Relaxed crystal structures

Cu5Si2 (P4/mmm), relaxed in r2SCAN:
{"group": "P4/mmm", "cell": {"a": 5.664, "c": 2.702}, "sites": [["Cu", "1a", 0, 0, 0], ["Cu", "4k", 0.2702, 0.2702, 0.5], ["Si", "2f", 0, 0.5, 0]]}

Cu5Si2 (Ibam), relaxed in r2SCAN:
{"group": "Ibam", "cell": {"a": 11.054, "b": 5.813, "c": 5.283}, "sites": [["Si", "8j", 0.1182, 0.2754, 0], ["Cu", "8j", 0.1003, 0.6831, 0], ["Cu", "8f", 0.2325, 0, 0.25], ["Cu", "4a", 0, 0, 0.25]]}

Cu5Si2 (P63cm), relaxed in r2SCAN:
{"group": "P6_3cm", "cell": {"a": 6.896, "c": 12.328}, "sites": [["Si", "6c", 0.3344, 0, 0], ["Si", "2a", 0, 0, 0.2734], ["Si", "4b", "1/3", "2/3", 0.2243], ["Cu", "2a", 0, 0, 0.0679], ["Cu", "4b", "1/3", "2/3", 0.4289], ["Cu", "6c", 0.6351, 0, 0.0965], ["Cu", "6c", 0.3163, 0, 0.1945], ["Cu", "6c", 0.6465, 0, 0.3028], ["Cu", "6c", 0.278, 0, 0.4031]]}

Cu5Si2 (P21/m), relaxed in r2SCAN:
{"group": "P2_1/m", "cell": {"a": 9.222, "b": 4.159, "c": 4.401, "beta": 103.59}, "sites": [["Cu", "2e", 0.5692, 0.25, 0.4449], ["Cu", "2e", 0.7111, 0.25, 0.0262], ["Si", "2e", 0.8564, 0.25, 0.6125], ["Cu", "2e", -0.0011, 0.25, 0.1647], ["Cu", "2e", 0.141, 0.25, 0.7218], ["Cu", "2e", 0.2832, 0.25, 0.2989], ["Si", "2e", 0.4223, 0.25, 0.8695]]}

Cu5Si2 (C2/m), relaxed in r2SCAN:
{"group": "C2/m", "cell": {"a": 12.224, "b": 5.287, "c": 5.851, "beta": 117.24}, "sites": [["Cu", "4g", 0, 0.2483, 0], ["Cu", "4i", 0.0859, 0, 0.4204], ["Cu", "4i", 0.3744, 0, 0.1624], ["Cu", "8j", 0.2305, 0.2498, 0.2666], ["Si", "4i", 0.1337, 0, 0.8678], ["Si", "4i", 0.401, 0, 0.599]]}

Cu5Si2 (Pmmn), relaxed in r2SCAN:
{"group": "Pmmn", "origin": 2, "cell": {"a": 5.283, "b": 4.034, "c": 15.736}, "sites": [["Si", "2a", 0.25, 0.25, 0.8197], ["Si", "2a", 0.25, 0.25, 0.0879], ["Si", "2a", 0.25, 0.25, 0.274], ["Si", "2a", 0.25, 0.25, 0.5511], ["Cu", "2b", 0.25, 0.75, 0.1805], ["Cu", "2b", 0.25, 0.75, 0.9034], ["Cu", "2b", 0.25, 0.75, 0.7371], ["Cu", "2b", 0.25, 0.75, 0.4555], ["Cu", "4f", -0.0007, 0.25, 0.9527], ["Cu", "4f", -0.0022, 0.25, 0.4085], ["Cu", "4f", 0.0002, 0.25, 0.6865]]}

Cu5Si2 (P21/m), relaxed in r2SCAN:
{"group": "P2_1/m", "cell": {"a": 5.161, "b": 4.061, "c": 41.257, "beta": 88.09}, "sites": [["Si", "2e", 0.1441, 0.25, 0.4565], ["Si", "2e", 0.3824, 0.25, 0.5032], ["Si", "2e", 0.1229, 0.25, 0.551], ["Cu", "2e", 0.0829, 0.25, 0.6598], ["Cu", "2e", 0.5847, 0.25, 0.6578], ["Cu", "2e", 0.0588, 0.25, 0.7663], ["Cu", "2e", 0.5613, 0.25, 0.7664], ["Cu", "2e", 0.0305, 0.25, 0.8744], ["Cu", "2e", 0.5327, 0.25, 0.8744], ["Cu", "2e", 0.0038, 0.25, 0.9821], ["Cu", "2e", 0.5056, 0.25, 0.9821], ["Cu", "2e", 0.9758, 0.25, 0.0898], ["Cu", "2e", 0.4776, 0.25, 0.0898], ["Cu", "2e", 0.9486, 0.25, 0.1976], ["Cu", "2e", 0.4503, 0.25, 0.1975], ["Cu", "2e", 0.9222, 0.25, 0.3046], ["Cu", "2e", 0.4223, 0.25, 0.3055], ["Cu", "2e", 0.891, 0.25, 0.4118], ["Cu", "2e", 0.3986, 0.25, 0.4093], ["Cu", "2e", 0.3441, 0.25, 0.6025], ["Cu", "2e", 0.8486, 0.25, 0.6067], ["Si", "2e", 0.3242, 0.25, 0.7106], ["Cu", "2e", 0.8187, 0.25, 0.7139], ["Si", "2e", 0.2969, 0.25, 0.8185], ["Cu", "2e", 0.7956, 0.25, 0.822], ["Si", "2e", 0.2687, 0.25, 0.9264], ["Cu", "2e", 0.7679, 0.25, 0.9298], ["Si", "2e", 0.2413, 0.25, 0.0342], ["Cu", "2e", 0.7402, 0.25, 0.0374], ["Si", "2e", 0.2138, 0.25, 0.1421], ["Cu", "2e", 0.713, 0.25, 0.1452], ["Si", "2e", 0.1853, 0.25, 0.2497], ["Cu", "2e", 0.6835, 0.25, 0.2526], ["Si", "2e", 0.1543, 0.25, 0.3577], ["Cu", "2e", 0.6643, 0.25, 0.3592]]}

Cu5Si2 (P-42c), relaxed in r2SCAN:
{"group": "P-42c", "cell": {"a": 5.571, "c": 11.078}, "sites": [["Cu", "2a", 0, 0, 0.25], ["Cu", "2b", 0.5, 0, 0.25], ["Cu", "2e", 0, 0, 0], ["Cu", "2f", 0.5, 0.5, 0], ["Cu", "4m", 0, 0.5, 0.5183], ["Cu", "8n", 0.2307, 0.3088, 0.149], ["Si", "8n", 0.2436, 0.2669, 0.3685]]}

Cu5Si2 (C2/m), relaxed in r2SCAN:
{"group": "C2/m", "cell": {"a": 16.706, "b": 5.282, "c": 12.829, "beta": 117.21}, "sites": [["Si", "4i", 0.0458, 0, 0.8783], ["Cu", "4i", 0.5452, 0, 0.8798], ["Si", "4i", 0.1345, 0, 0.6329], ["Cu", "4i", 0.6341, 0, 0.6441], ["Si", "4i", 0.5937, 0, 0.0935], ["Cu", "4i", 0.0833, 0, 0.0826], ["Si", "4i", 0.6861, 0, 0.8534], ["Cu", "4i", 0.1753, 0, 0.8397], ["Si", "4i", 0.4953, 0, 0.663], ["Cu", "4i", 0.0075, 0, 0.6738], ["Si", "4i", 0.2218, 0, 0.3881], ["Cu", "4i", 0.7267, 0, 0.3953], ["Cu", "8j", 0.1791, 0.2504, 0.0113], ["Cu", "8j", 0.0874, 0.2496, 0.254], ["Cu", "8j", 0.2717, 0.2513, 0.7722], ["Cu", "8j", 0.1379, 0.25, 0.4729], ["Cu", "4h", 0, 0.2502, 0.5]]}

Cu5AlSi (C2/m), relaxed in r2SCAN:
{"group": "C2/m", "cell": {"a": 12.402, "b": 5.195, "c": 6.018, "beta": 118.04}, "sites": [["Cu", "4g", 0, 0.2532, 0], ["Cu", "4i", 0.0868, 0, 0.4095], ["Cu", "4i", 0.3736, 0, 0.1643], ["Cu", "8j", 0.2295, 0.2507, 0.2753], ["Al", "4i", 0.1386, 0, 0.8679], ["Si", "4i", 0.4035, 0, 0.5959]]}

Cu5AlSi (P21/m), relaxed in r2SCAN:
{"group": "P2_1/m", "cell": {"a": 9.294, "b": 4.223, "c": 4.392, "beta": 103.89}, "sites": [["Cu", "2e", 0.5654, 0.25, 0.4369], ["Cu", "2e", 0.7052, 0.25, 0.0169], ["Al", "2e", 0.8576, 0.25, 0.6045], ["Cu", "2e", -0.0007, 0.25, 0.1748], ["Cu", "2e", 0.1458, 0.25, 0.7489], ["Cu", "2e", 0.2861, 0.25, 0.3123], ["Si", "2e", 0.4201, 0.25, 0.8674]]}
